Relaxed surfaces of Li2SnS3 (Cc)

Miller indices refer to the conventional cell with roughly a = 12.0 Å, b = 6.9 Å, c = 7.5 Å, beta = 121.0°. A slab's termination, or an adsorbate's site, needn't be the most stable one. Unless it was free, the lattice is the bulk crystal's, which may come from another functional.

A (100) slab (8 Li, 12 S and 4 Sn atoms), relaxed in r2SCAN+rVV10 with the first 10 atoms held:
24
Lattice="6.9019 0 0 0 7.4248 0 0 0 24.5047" pbc="T T F"
Li 6.301 2.165 10.475
Li 0.601 5.878 10.475
S 4.087 1.432 10.962
S 2.815 5.144 10.962
Li 2.966 3.114 12.252
Li 3.936 6.827 12.252
S 0.54 2.467 12.697
S 6.362 6.18 12.697
Sn 0.606 0.427 14.117
Sn 6.296 4.14 14.117
S 3.948 6.706 7.538
S 2.996 2.973 7.553
Li 0.535 2.695 7.905
Sn 4.005 4.733 8.946
Sn 2.922 0.938 8.969
S 0.594 0.568 9.164
S 6.289 4.211 9.31
S 4.044 3.519 14.4
S 2.856 7.221 14.42
Li 2.606 5.095 15.26
Li 4.213 1.429 15.363
S 6.337 0.822 16.129
S 0.6 4.307 16.137
Li 6.553 6.173 16.958

A (010) slab (12 Li, 18 S and 6 Sn atoms), relaxed in r2SCAN+rVV10:
36
Lattice="7.4248 0 0 -1.2672 10.2247 0 0 0 26.9193" pbc="T T F"
S 2.434 2.953 7.048
Li 4.566 2.238 7.329
S 5.442 1.32 9.294
Sn 2.029 3.193 9.308
S -0.018 4.618 9.422
Li 7.342 0.028 9.832
S 3.68 4.643 10.482
S 5.553 8.053 10.546
S 1.752 1.223 10.636
Sn 5.721 3.304 10.597
Li 3.865 0.206 10.667
Li -0.002 6.634 10.743
Li 0.966 1.772 12.812
S 6.32 2.94 12.845
S 1.071 6.36 12.813
Sn 5.12 8.306 12.828
Li 3.118 5.021 12.906
S 3.1 9.745 12.974
S -0.613 9.745 13.945
Li -0.595 5.021 14.013
Li 4.678 1.772 14.108
S 2.608 2.94 14.074
S 4.784 6.36 14.106
Sn 1.408 8.306 14.091
Li 3.711 6.634 16.176
Li 0.152 0.206 16.252
S 5.464 1.223 16.283
Sn 2.008 3.304 16.322
S -0.032 4.643 16.438
S 1.84 8.053 16.373
Li 3.63 0.028 17.087
S 3.695 4.618 17.498
S 1.729 1.32 17.625
Sn 5.742 3.193 17.611
Li 0.854 2.238 19.59
S 6.147 2.953 19.872

A (110) slab (16 Li, 24 S and 8 Sn atoms), relaxed in r2SCAN+rVV10 with the first 18 atoms held:
48
Lattice="7.4248 0 0 -1.2672 12.3361 0 0 0 25.7212" pbc="T T F"
Li 3.043 5.893 11.09
Li 6.122 12.061 11.09
S 1.647 1.421 11.298
S 4.726 7.589 11.298
Li 3.677 0.268 11.895
Li 6.756 6.436 11.895
S 6.299 4.088 12.192
S 1.953 10.256 12.192
Li 0.914 3.064 12.861
Li 3.993 9.233 12.861
S 2.587 4.739 13.157
S 5.666 10.908 13.157
Li 4.626 3.736 13.856
Li 0.28 9.905 13.856
S 4.324 1.256 14.154
S -0.022 7.424 14.154
Sn 6.364 0.043 14.894
Sn 2.018 6.211 14.894
S 5.676 7.213 7.27
S 2.597 0.974 7.374
Li 0.051 11.412 7.495
Li -0.003 6.025 8.263
S -0.048 3.544 8.415
S 2.993 9.727 8.43
Li 3.094 12.177 8.415
Sn 5.042 8.427 9.104
Sn 2.008 2.391 9.17
S 3.679 4.191 9.303
S -0.712 10.315 9.434
Sn 5.698 3.076 10.141
S 1.013 6.861 10.247
Sn 1.374 9.184 10.179
S 5.389 0.735 10.29
S 3.736 7.959 14.913
S 0.661 1.808 15.024
Sn 2.673 0.649 15.906
Sn 5.747 6.871 15.921
S 5.411 4.514 16.024
S 1.29 10.636 16.01
Li 0.169 3.74 16.483
Li 3.739 9.404 16.904
S 1.595 5.504 17.085
S 4.915 11.582 17.12
Li 3.456 4.082 17.287
Li -0.616 10.086 17.285
S 3.017 1.808 17.94
S 5.745 8.093 17.908
Li 5.036 0.836 18.305

A (001) slab (8 Li, 12 S and 4 Sn atoms), relaxed in r2SCAN+rVV10 with the first 6 atoms held:
24
Lattice="6.8938 0 0 -3.4388 5.9749 0 0 0 26.8969" pbc="T T F"
Li -1.954 4.423 13.396
Li 5.012 0.528 13.5
Sn 1.626 2.346 13.584
S 0.423 0.428 14.199
S 3.865 2.486 14.276
S 0.4 4.379 14.284
Li -1.912 4.593 7.561
S 0.384 0.703 7.735
S 0.464 4.353 7.699
S 3.678 2.452 7.882
Sn 5.011 0.374 8.091
Li 0.451 0.573 10.148
Li 0.208 4.392 10.095
Sn 3.769 2.632 10.302
S 4.886 0.531 10.754
S -1.971 4.547 10.988
S 1.478 2.56 11.092
Li 0.542 0.249 16.656
Li 3.767 2.377 16.73
Sn 0.476 4.38 16.831
S 5.081 0.402 17.287
S 1.483 2.364 17.574
S -1.756 4.259 17.623
Li -0.772 2.19 18.514
